Relaxed structures from a DFT study of a vacancy of Si in Si (Fd-3m)

They can include metastable forms and reference structures, such as a clean host or a free molecule. Learned potentials proposed many of the starting structures, and made any amorphous part.

A periodic cell (Si255), relaxed in HSE06:
255
Lattice="-10.8781 10.8781 10.8781 10.8781 -10.8781 10.8781 10.8781 10.8781 -10.8781" pbc="T T T"
Si 8.181 10.879 -8.169
Si 6.832 9.518 -6.8
Si 12.225 9.505 -6.813
Si 5.449 5.449 -5.435
Si 8.181 8.148 -5.439
Si 13.575 8.148 -5.44
Si 5.481 10.879 -5.439
Si 14.952 4.08 -4.076
Si 6.835 6.78 -4.072
Si 12.228 6.784 -4.07
Si 4.17 9.492 -4.053
Si 9.531 9.505 -4.065
Si 6.832 12.239 -4.079
Si 4.096 14.932 -4.083
Si 2.767 10.856 -2.769
Si 5.434 2.728 -2.714
Si 10.881 2.703 -2.704
Si 16.312 2.725 -2.711
Si 8.176 5.415 -2.703
Si 13.586 5.426 -2.706
Si 5.501 8.136 -2.696
Si 10.875 8.128 -2.689
Si 8.181 10.878 -2.709
Si 5.468 13.596 -2.722
Si 4.074 1.364 -1.359
Si 4.09 6.803 -1.363
Si 14.944 6.795 -1.356
Si 4.096 12.234 -1.386
Si 4.072 17.659 -1.371
Si 9.519 1.35 -1.336
Si 14.953 1.361 -1.34
Si 6.805 4.069 -1.341
Si 12.235 4.059 -1.333
Si 9.527 6.749 -1.309
Si 6.835 9.511 -1.34
Si 12.228 9.51 -1.344
Si 5.428 -0.004 0.01
Si 10.878 0 0.038
Si 16.327 0.005 0.01
Si 2.708 2.734 -0.013
Si 8.156 2.699 0.033
Si 13.586 2.706 0.039
Si 5.438 5.436 0.004
Si 8.176 8.142 0.025
Si 13.586 8.145 0.013
Si 2.708 8.173 -0.039
Si 5.449 10.874 -0.01
Si 2.721 13.578 -0.033
Si 5.439 16.314 -0.004
Si 2.701 19.02 -0.025
Si 10.871 5.361 0.078
Si 1.35 1.369 1.344
Si 17.713 1.368 1.34
Si 1.357 6.82 1.333
Si 4.075 9.518 1.339
Si 1.358 12.228 1.336
Si 4.072 14.947 1.341
Si 1.35 17.627 1.309
Si 14.974 -1.355 1.385
Si 9.522 -1.338 1.426
Si 12.233 1.339 1.426
Si 6.781 1.356 1.385
Si 4.066 4.084 1.355
Si 14.968 4.076 1.363
Si 6.805 6.78 1.371
Si 12.235 6.773 1.38
Si 9.527 9.511 1.379
Si 6.803 12.242 1.359
Si 9.523 3.959 1.481
Si 16.346 -2.717 2.722
Si 2.696 0 2.709
Si 5.409 2.718 2.722
Si 16.379 2.744 2.696
Si -0.003 2.751 2.688
Si 8.156 5.407 2.74
Si 13.586 5.4 2.734
Si -2.702 5.464 2.702
Si 2.708 5.453 2.705
Si 10.881 8.143 2.736
Si 0.003 8.176 2.703
Si 5.434 8.154 2.711
Si 2.724 10.882 2.707
Si 8.158 10.878 2.724
Si -0.004 13.581 2.704
Si 5.443 13.606 2.714
Si 2.701 16.293 2.702
Si 0.002 19.006 2.688
Si 8.11 -0.022 2.768
Si 13.645 0.023 2.768
Si 10.92 -2.512 2.926
Si 10.836 2.513 2.926
Si 14.974 -4.053 4.083
Si 9.522 -4.013 4.1
Si 6.707 -1.386 4.052
Si -1.348 1.374 4.065
Si 4.045 1.361 4.078
Si 15.048 1.387 4.052
Si 12.233 4.014 4.1
Si -4.044 4.099 4.071
Si 1.35 4.095 4.07
Si 6.781 4.054 4.083
Si -1.351 6.819 4.071
Si 4.074 6.799 4.075
Si 9.519 6.776 4.089
Si 14.953 6.779 4.079
Si 1.364 9.526 4.073
Si 6.794 9.514 4.077
Si -1.365 12.231 4.073
Si 4.083 12.241 4.074
Si 1.35 14.938 4.071
Si -4.075 14.959 4.075
Si -1.351 17.662 4.07
Si 4.043 17.658 4.071
Si 12.313 -1.042 4.397
Si 9.443 1.043 4.397
Si 5.428 -5.429 5.435
Si 10.878 -5.4 5.439
Si 8.11 -2.67 5.416
Si -0.001 0 5.439
Si 5.396 0 5.439
Si -2.698 2.731 5.438
Si 2.696 2.731 5.439
Si 13.645 2.671 5.416
Si -5.429 5.43 5.435
Si 5.428 5.43 5.443
Si 10.878 5.401 5.439
Si -0.001 5.456 5.439
Si 8.153 8.147 5.436
Si 13.602 8.147 5.442
Si -2.72 8.164 5.438
Si 2.719 8.164 5.44
Si -5.44 10.879 5.439
Si -0.001 10.879 5.439
Si 5.439 10.879 5.439
Si -2.72 13.593 5.44
Si 2.719 13.593 5.438
Si -0.001 16.301 5.439
Si 13.645 -2.67 5.461
Si 8.11 2.671 5.461
Si 9.443 -1.042 6.481
Si 12.313 1.043 6.481
Si 9.519 -6.775 6.789
Si 14.953 -6.778 6.799
Si 6.781 -4.053 6.795
Si 12.233 -4.013 6.777
Si 4.046 -1.36 6.799
Si 1.346 1.374 6.813
Si 6.707 1.387 6.826
Si 9.522 4.014 6.778
Si -1.351 4.095 6.808
Si 4.043 4.099 6.806
Si -4.075 6.799 6.802
Si 1.35 6.819 6.806
Si 6.802 6.779 6.799
Si 12.236 6.776 6.789
Si -6.795 9.514 6.801
Si -1.365 9.526 6.805
Si 4.083 9.516 6.804
Si 9.513 9.512 6.791
Si -4.085 12.241 6.804
Si 1.364 12.231 6.805
Si 6.794 12.244 6.801
Si -1.351 14.938 6.806
Si 10.836 -2.512 7.952
Si 10.919 2.513 7.952
Si 10.881 -8.142 8.142
Si 8.156 -5.406 8.138
Si 13.586 -5.4 8.144
Si 8.11 0.023 8.11
Si 8.169 5.4 8.144
Si 13.599 5.407 8.138
Si 10.874 8.143 8.142
Si 5.409 -2.717 8.156
Si 2.697 0.001 8.169
Si 5.376 2.743 8.182
Si 0.002 2.751 8.189
Si -2.709 5.453 8.172
Si 2.701 5.464 8.175
Si -5.435 8.154 8.167
Si -0.004 8.176 8.174
Si 5.443 8.151 8.164
Si -2.725 10.882 8.171
Si 2.724 10.875 8.171
Si 8.158 10.879 8.154
Si 9.523 -3.958 9.397
Si 12.232 3.959 9.397
Si 6.805 -6.78 9.507
Si 12.235 -6.772 9.498
Si 6.781 -1.355 9.492
Si 12.233 -1.338 9.452
Si 9.522 1.339 9.452
Si -1.351 1.369 9.534
Si 4.043 1.368 9.538
Si -4.067 4.084 9.522
Si 6.787 4.076 9.515
Si -1.358 6.82 9.545
Si 4.072 6.81 9.537
Si 9.52 6.773 9.498
Si -4.076 9.518 9.538
Si 1.358 9.529 9.542
Si 6.803 9.515 9.519
Si 12.228 9.511 9.498
Si 1.35 4.13 9.569
Si 10.871 -5.36 10.8
Si 8.156 -2.698 10.845
Si 10.878 0 10.84
Si 8.169 2.706 10.839
Si 10.884 5.361 10.8
Si 8.176 -8.141 10.853
Si 5.438 -5.435 10.874
Si -0.001 0 10.895
Si 5.428 0.005 10.868
Si -2.709 2.734 10.891
Si 2.701 2.737 10.903
Si 5.439 5.443 10.882
Si 8.169 8.145 10.865
Si -2.709 8.173 10.917
Si 2.721 8.18 10.911
Si 0.006 5.518 10.956
Si 9.527 -6.748 12.187
Si 6.805 -4.068 12.219
Si 4.074 -1.363 12.237
Si 9.519 -1.349 12.214
Si 6.802 1.361 12.217
Si 4.072 4.099 12.249
Si 9.52 4.059 12.211
Si -4.091 6.803 12.241
Si 6.811 6.795 12.234
Si -6.836 9.511 12.218
Si 9.527 9.51 12.222
Si 1.35 1.368 12.257
Si -1.358 4.106 12.258
Si 1.354 6.92 12.359
Si 5.434 -2.727 13.592
Si 2.719 0.001 13.602
Si 8.153 -0.003 13.585
Si -0.004 2.736 13.614
Si 5.443 2.725 13.589
Si 8.169 5.426 13.584
Si -2.709 5.479 13.612
Si 2.721 5.472 13.618
Si -5.502 8.135 13.574
Si 1.364 -1.366 14.965
Si 6.794 -1.362 14.952
Si -1.365 1.367 14.965
Si 4.083 1.365 14.955
Si -4.076 4.1 14.957
Si 1.358 4.103 14.967
Si -0.001 0 16.317
Si -2.725 2.732 16.32
Si 2.724 2.732 16.314
Si 1.364 1.367 17.669
Si 2.719 0 19.032
Si -1.351 1.368 20.377
Si -0.001 0 21.739

A periodic cell (Si255, charge -1, net moment 1 μB), relaxed in r2SCAN:
255
Lattice="-10.8885 10.8885 10.8885 10.8885 -10.8885 10.8885 10.8885 10.8885 -10.8885" pbc="T T T"
Si 9.525 9.527 -9.526
Si 9.526 6.805 -6.805
Si 12.25 9.525 -6.806
Si 10.888 5.444 -5.444
Si 8.163 8.167 -5.445
Si 8.163 13.61 -5.443
Si 4.082 4.086 -4.082
Si 9.527 4.082 -4.082
Si 14.979 4.09 -4.084
Si 6.802 6.806 -4.082
Si 12.251 6.805 -4.082
Si 9.526 9.528 -4.083
Si 6.799 12.247 -4.085
Si 5.444 2.723 -2.722
Si 10.889 2.721 -2.719
Si 16.333 2.724 -2.719
Si 8.165 5.444 -2.722
Si 13.613 5.444 -2.72
Si 5.439 8.169 -2.724
Si 10.889 8.167 -2.722
Si 8.163 10.889 -2.722
Si 5.433 13.606 -2.726
Si 4.083 1.36 -1.36
Si 9.529 1.358 -1.356
Si 14.971 1.362 -1.356
Si 1.361 4.086 -1.361
Si 6.807 4.081 -1.358
Si 12.252 4.081 -1.357
Si 4.083 6.805 -1.36
Si 9.527 6.805 -1.36
Si 6.802 9.526 -1.361
Si 4.062 12.239 -1.382
Si 6.799 14.967 -1.364
Si 4.079 17.686 -1.365
Si 1.361 20.413 -1.36
Si -0.001 -0.001 0.001
Si 5.445 0 0.002
Si 10.888 0 0.012
Si 16.319 -0.003 0.015
Si 2.721 2.723 0.001
Si 8.168 2.719 0.006
Si 13.607 2.716 0.009
Si 5.444 5.443 0.001
Si 10.888 5.443 0.002
Si 2.719 8.169 -0.004
Si 8.165 8.166 0.001
Si 5.434 10.89 -0.009
Si 2.718 13.606 -0.011
Si 2.723 19.051 0
Si 4.086 -1.365 1.363
Si 9.534 -1.364 1.379
Si 14.944 -1.35 1.39
Si 1.362 1.36 1.362
Si 6.811 1.356 1.368
Si 12.252 1.353 1.379
Si 17.689 1.362 1.363
Si 4.086 4.081 1.364
Si 9.532 4.076 1.368
Si 14.972 4.082 1.363
Si 1.361 6.805 1.358
Si 6.807 6.802 1.364
Si 12.252 6.801 1.363
Si 4.082 9.526 1.358
Si 9.528 9.526 1.362
Si 1.358 12.246 1.355
Si 6.8 12.248 1.356
Si 4.079 14.967 1.355
Si 1.359 17.685 1.354
Si 5.452 -2.719 2.729
Si 16.321 -2.718 2.727
Si 2.724 -0.001 2.723
Si 8.181 0.002 2.738
Si 19.051 -0.001 2.724
Si -0.001 2.724 2.72
Si 5.449 2.719 2.725
Si 10.885 2.706 2.738
Si 16.324 2.716 2.729
Si 2.722 5.444 2.722
Si 8.168 5.439 2.725
Si 13.607 5.436 2.729
Si -0.001 8.167 2.719
Si 5.444 8.166 2.722
Si 10.889 8.164 2.723
Si 2.721 10.889 2.72
Si 8.164 10.889 2.72
Si 0 13.609 2.719
Si 5.443 13.612 2.721
Si 2.723 16.331 2.72
Si 0 19.051 2.719
Si 10.909 -2.67 2.782
Si 13.558 -0.021 2.782
Si 4.086 -4.084 4.082
Si 9.529 -4.065 4.086
Si 14.951 -4.063 4.094
Si 6.822 -1.365 4.091
Si 17.687 -1.359 4.086
Si 9.541 1.347 4.097
Si -1.363 1.362 4.082
Si 4.087 1.358 4.086
Si 14.953 1.359 4.086
Si 1.362 4.082 4.084
Si 6.812 4.076 4.089
Si 12.253 4.066 4.091
Si 17.689 4.082 4.082
Si -1.362 6.805 4.082
Si 4.083 6.805 4.084
Si 9.53 6.801 4.086
Si 14.971 6.801 4.082
Si -4.083 9.527 4.082
Si 1.36 9.528 4.082
Si 6.805 9.526 4.084
Si 4.083 12.249 4.082
Si -1.363 12.251 4.082
Si 1.361 14.971 4.082
Si 12.132 -1.244 4.232
Si 5.458 -5.431 5.447
Si 10.889 -5.432 5.446
Si 16.323 -5.435 5.442
Si 2.725 -2.723 5.445
Si 13.571 -2.683 5.434
Si 0 0.001 5.444
Si 5.455 0 5.444
Si 16.32 -0.001 5.446
Si 2.724 2.721 5.446
Si 8.182 2.706 5.442
Si -0.001 5.444 5.445
Si 5.445 5.442 5.445
Si 10.888 5.433 5.444
Si 16.319 5.43 5.447
Si -2.726 8.162 5.445
Si 2.721 8.167 5.445
Si 8.166 8.164 5.446
Si 13.61 8.163 5.445
Si -5.445 10.888 5.444
Si -0.001 10.889 5.445
Si 5.444 10.888 5.445
Si -2.725 13.612 5.444
Si 2.725 13.613 5.445
Si 8.226 -2.67 5.466
Si 13.557 2.662 5.467
Si 9.678 -1.243 6.687
Si 12.13 1.209 6.686
Si 9.529 -6.799 6.803
Si 6.833 -4.057 6.794
Si 12.251 -4.07 6.808
Si 4.089 -1.36 6.804
Si 14.958 -1.364 6.808
Si 1.362 1.362 6.808
Si 6.822 1.353 6.809
Si -1.363 4.083 6.807
Si 4.086 4.081 6.809
Si 9.535 4.066 6.809
Si 14.944 4.055 6.794
Si -4.091 6.797 6.804
Si 1.361 6.805 6.808
Si 6.806 6.801 6.809
Si 12.248 6.798 6.804
Si -6.805 9.525 6.806
Si -1.363 9.525 6.807
Si 4.083 9.527 6.808
Si 9.526 9.526 6.808
Si -4.083 12.249 6.807
Si 1.362 12.25 6.807
Si 6.805 12.251 6.807
Si 10.876 -2.683 8.127
Si 8.226 -0.022 8.114
Si 13.57 0.011 8.127
Si 10.91 2.661 8.113
Si 10.887 -8.164 8.166
Si 8.17 -5.434 8.163
Si 13.607 -5.44 8.164
Si 5.457 -2.719 8.163
Si 2.725 -0.001 8.167
Si 0 2.725 8.171
Si 5.452 2.716 8.163
Si -2.724 5.443 8.169
Si 2.723 5.444 8.17
Si 8.172 5.435 8.163
Si 13.606 5.43 8.163
Si -5.445 8.163 8.169
Si 0 8.167 8.171
Si 5.443 8.164 8.17
Si 10.888 8.162 8.167
Si -8.168 10.888 8.166
Si -2.722 10.888 8.169
Si 2.721 10.888 8.171
Si 8.162 10.887 8.171
Si 9.526 -9.527 9.528
Si 6.809 -6.799 9.524
Si 4.09 -4.08 9.524
Si 9.538 -4.063 9.507
Si 1.363 -1.362 9.528
Si 12.252 -1.364 9.514
Si 6.833 -1.35 9.5
Si -1.363 1.361 9.528
Si 4.087 1.362 9.528
Si 9.53 1.358 9.509
Si 1.359 4.09 9.536
Si 6.806 4.081 9.528
Si 12.237 4.055 9.5
Si -1.363 6.805 9.532
Si 4.079 6.809 9.536
Si 9.525 6.801 9.528
Si -4.082 9.524 9.532
Si 1.359 9.529 9.535
Si 6.798 9.529 9.536
Si 8.164 -8.165 10.889
Si 5.445 -5.444 10.889
Si 10.886 -5.435 10.879
Si 2.725 -2.724 10.889
Si 8.17 -2.719 10.877
Si 0 0 10.889
Si 5.458 -0.003 10.875
Si 10.889 -0.002 10.876
Si -2.724 2.724 10.889
Si 2.724 2.724 10.89
Si 8.172 2.716 10.88
Si -5.445 5.443 10.889
Si 5.444 5.444 10.889
Si 10.89 5.429 10.875
Si 0.002 5.457 10.904
Si -2.717 8.169 10.898
Si 2.717 8.17 10.903
Si 8.164 8.164 10.89
Si 9.528 -6.8 12.245
Si 6.809 -4.08 12.243
Si 4.091 -1.36 12.243
Si 9.53 -1.359 12.243
Si 6.806 1.362 12.245
Si 9.525 4.081 12.245
Si 1.361 1.363 12.251
Si -1.363 4.087 12.252
Si 4.079 4.089 12.254
Si -4.083 6.804 12.252
Si 1.349 6.832 12.278
Si 6.798 6.809 12.254
Si 8.164 -5.444 13.609
Si 5.445 -2.724 13.609
Si 2.725 -0.001 13.608
Si 8.167 -0.001 13.607
Si 0 2.725 13.612
Si 5.444 2.723 13.609
Si 8.164 5.444 13.609
Si -2.717 5.452 13.618
Si 2.718 5.455 13.616
Si 1.363 -1.362 14.971
Si -1.363 1.362 14.971
Si 4.083 1.362 14.972
Si -4.082 4.087 14.971
Si 1.358 4.089 14.975
Si 6.8 4.088 14.973
Si -0.001 -0.001 16.332
Si -2.722 2.725 16.334
Si 2.721 2.724 16.332
Si 1.36 1.362 17.694

A periodic cell (Si255, charge -1, net moment 1 μB), relaxed in r2SCAN:
255
Lattice="-10.8885 10.8885 10.8885 10.8885 -10.8885 10.8885 10.8885 10.8885 -10.8885" pbc="T T T"
Si 8.181 10.886 -8.173
Si 6.824 9.527 -6.807
Si 12.245 9.514 -6.818
Si 16.323 5.446 -5.442
Si 8.182 8.16 -5.448
Si 13.603 8.161 -5.446
Si 5.468 10.889 -5.445
Si 6.831 6.791 -4.082
Si 12.247 6.798 -4.081
Si 4.155 9.5 -4.056
Si 9.536 9.523 -4.08
Si 6.823 12.25 -4.083
Si 5.441 2.727 -2.722
Si 10.891 2.71 -2.711
Si 16.33 2.723 -2.717
Si 8.18 5.429 -2.716
Si 13.603 5.436 -2.715
Si 5.495 8.146 -2.703
Si 10.89 8.157 -2.713
Si 8.181 10.892 -2.717
Si 5.451 13.606 -2.727
Si 6.809 4.077 -1.354
Si 4.091 6.806 -1.362
Si 14.962 6.803 -1.358
Si 12.247 9.526 -1.353
Si 4.073 12.235 -1.397
Si 4.074 17.673 -1.371
Si 9.527 1.355 -1.342
Si 14.969 1.362 -1.35
Si 12.248 4.074 -1.347
Si 9.534 6.789 -1.346
Si 6.831 9.525 -1.348
Si 5.434 0.002 0.003
Si 10.89 0.006 0.034
Si 16.33 0.001 0.015
Si 2.714 2.729 -0.009
Si 8.161 2.715 0.017
Si 13.604 2.714 0.022
Si 5.444 5.442 0.001
Si 10.882 5.418 0.027
Si 2.716 8.175 -0.022
Si 8.18 8.16 0.014
Si 13.603 8.16 0.009
Si 5.441 10.888 -0.017
Si 2.716 13.593 -0.035
Si 2.716 19.041 -0.013
Si 17.719 1.363 1.346
Si 1.359 6.815 1.347
Si 4.081 9.528 1.348
Si 1.357 12.241 1.34
Si 4.075 14.962 1.34
Si 1.355 17.645 1.313
Si 9.529 -1.326 1.429
Si 14.962 -1.347 1.395
Si 1.358 1.363 1.354
Si 6.791 1.357 1.374
Si 12.245 1.366 1.406
Si 9.533 4.04 1.404
Si 4.073 4.086 1.359
Si 14.98 4.083 1.362
Si 6.809 6.798 1.366
Si 12.248 6.791 1.37
Si 9.536 9.524 1.374
Si 6.802 12.253 1.354
Si 5.43 -2.721 2.724
Si 16.339 -2.717 2.726
Si 2.714 -0.002 2.717
Si 0.001 2.732 2.713
Si 5.426 2.724 2.72
Si 16.384 2.743 2.701
Si 8.161 5.427 2.728
Si 13.604 5.423 2.73
Si -2.709 5.46 2.716
Si 2.714 5.453 2.715
Si 0.002 8.179 2.712
Si 5.441 8.167 2.716
Si 10.891 8.156 2.734
Si 2.725 10.894 2.712
Si 8.163 10.89 2.72
Si -0.001 13.602 2.708
Si 5.448 13.62 2.716
Si 2.717 16.319 2.708
Si 0.005 19.027 2.693
Si 8.155 0.036 2.767
Si 13.62 0.029 2.783
Si 10.835 2.634 2.81
Si 10.918 -2.503 2.941
Si 9.529 -4.015 4.12
Si 14.962 -4.048 4.097
Si 6.788 -1.364 4.083
Si -1.353 1.365 4.079
Si 4.069 1.36 4.085
Si 15.043 1.39 4.054
Si 12.245 4.039 4.078
Si -4.058 4.098 4.082
Si 1.358 4.091 4.081
Si 6.791 4.071 4.086
Si -1.353 6.819 4.08
Si 4.076 6.81 4.081
Si 9.527 6.787 4.088
Si 14.969 6.794 4.083
Si 1.362 9.537 4.078
Si 6.804 9.524 4.081
Si 12.25 9.523 4.092
Si -1.366 12.249 4.077
Si 4.087 12.253 4.078
Si 1.359 14.961 4.075
Si -1.354 17.682 4.073
Si 4.071 17.686 4.076
Si 9.564 1.198 4.249
Si 12.268 -1.005 4.438
Si 16.33 -5.428 5.444
Si 0.004 0 5.444
Si 5.43 0 5.445
Si -2.707 2.729 5.448
Si 2.714 2.728 5.447
Si 8.153 2.678 5.409
Si 13.62 2.662 5.414
Si 5.433 5.443 5.442
Si 10.89 5.411 5.438
Si 16.33 5.429 5.444
Si 0.002 5.454 5.447
Si -2.725 8.166 5.446
Si 2.719 8.173 5.444
Si 8.164 8.156 5.443
Si 13.613 8.157 5.45
Si -5.443 10.889 5.445
Si -0.006 10.889 5.444
Si 5.445 10.889 5.444
Si 10.883 10.889 5.444
Si -2.725 13.612 5.443
Si 2.719 13.604 5.444
Si 0.003 16.323 5.442
Si 10.891 -5.41 5.45
Si 8.155 -2.678 5.483
Si 13.619 -2.66 5.473
Si 12.268 1.006 6.448
Si 9.568 -1.192 6.637
Si 9.528 -6.786 6.8
Si 14.97 -6.793 6.805
Si 6.791 -4.071 6.803
Si 12.245 -4.038 6.811
Si 4.07 -1.36 6.805
Si 1.356 1.375 6.819
Si 6.788 1.363 6.809
Si 9.529 4.017 6.77
Si 14.962 4.049 6.791
Si -1.355 4.095 6.816
Si 4.07 4.091 6.813
Si -4.086 6.799 6.809
Si 1.358 6.817 6.813
Si 6.808 6.786 6.806
Si 12.245 6.785 6.796
Si -6.801 9.523 6.809
Si -1.366 9.528 6.812
Si 4.087 9.525 6.809
Si 9.522 9.522 6.804
Si 1.361 12.241 6.81
Si -4.084 12.25 6.81
Si 6.804 12.254 6.805
Si -1.352 14.959 6.808
Si 4.077 14.968 6.807
Si 10.918 2.504 7.947
Si 10.834 -2.633 8.078
Si 8.155 -0.038 8.122
Si 13.619 -0.03 8.105
Si 8.183 5.405 8.146
Si 13.604 5.41 8.148
Si 10.891 -8.155 8.154
Si 8.161 -5.427 8.16
Si 13.604 -5.422 8.158
Si 5.426 -2.724 8.17
Si 2.714 0.003 8.173
Si 5.429 2.722 8.165
Si 0.005 2.751 8.196
Si -2.716 5.454 8.181
Si 2.716 5.458 8.18
Si -5.442 8.16 8.176
Si -0.001 8.175 8.18
Si 5.447 8.157 8.172
Si 10.887 8.153 8.157
Si -2.725 10.889 8.178
Si 2.724 10.883 8.175
Si 8.164 10.888 8.167
Si 12.23 3.956 9.4
Si 6.809 -6.797 9.522
Si 12.248 -6.79 9.518
Si 9.533 -4.039 9.484
Si 6.791 -1.357 9.516
Si 12.244 -1.366 9.482
Si 9.529 1.326 9.46
Si -1.355 1.371 9.539
Si 4.071 1.369 9.536
Si -4.082 4.084 9.529
Si 6.802 4.076 9.52
Si 4.074 6.816 9.548
Si 9.526 6.78 9.509
Si -4.08 9.526 9.548
Si 1.357 9.537 9.548
Si 6.803 9.525 9.533
Si 12.246 9.519 9.517
Si -6.811 12.251 9.524
Si 1.355 4.132 9.576
Si -1.362 6.824 9.554
Si 8.183 2.703 10.848
Si 10.894 5.368 10.811
Si 8.18 -8.159 10.874
Si 5.445 -5.442 10.887
Si 10.881 -5.416 10.861
Si 8.161 -2.715 10.872
Si 0.002 0.003 10.898
Si 5.434 -0.001 10.887
Si 10.891 -0.005 10.855
Si -2.716 2.736 10.898
Si 2.716 2.737 10.903
Si -5.442 5.445 10.889
Si 5.446 5.444 10.888
Si -2.706 8.186 10.93
Si 2.715 8.185 10.923
Si 8.172 8.153 10.879
Si 0.006 5.521 10.965
Si 9.534 -6.789 12.234
Si 6.809 -4.077 12.243
Si 9.528 -1.354 12.232
Si 6.809 1.363 12.231
Si 9.527 4.065 12.223
Si 6.806 6.805 12.248
Si -6.818 9.52 12.242
Si 9.534 9.518 12.237
Si 4.077 -1.362 12.254
Si 1.358 1.369 12.261
Si -1.362 4.109 12.268
Si 4.075 4.104 12.259
Si -4.086 6.813 12.258
Si 1.341 6.933 12.377
Si 5.441 -2.727 13.611
Si 2.719 0.001 13.618
Si 8.164 0 13.601
Si -0.001 2.736 13.62
Si 5.447 2.729 13.602
Si 8.173 5.435 13.596
Si -2.705 5.485 13.631
Si 2.716 5.479 13.628
Si 6.804 -1.361 14.969
Si -1.366 1.367 14.972
Si 4.087 1.366 14.969
Si -4.079 4.103 14.971
Si 1.357 4.104 14.981
Si 6.803 4.09 14.968
Si -2.724 2.733 16.333
Si 2.725 2.732 16.328
Si 1.362 1.366 17.686
Si 2.719 0 19.049
Si -1.353 1.365 20.402
Si 0.002 -0.002 21.767
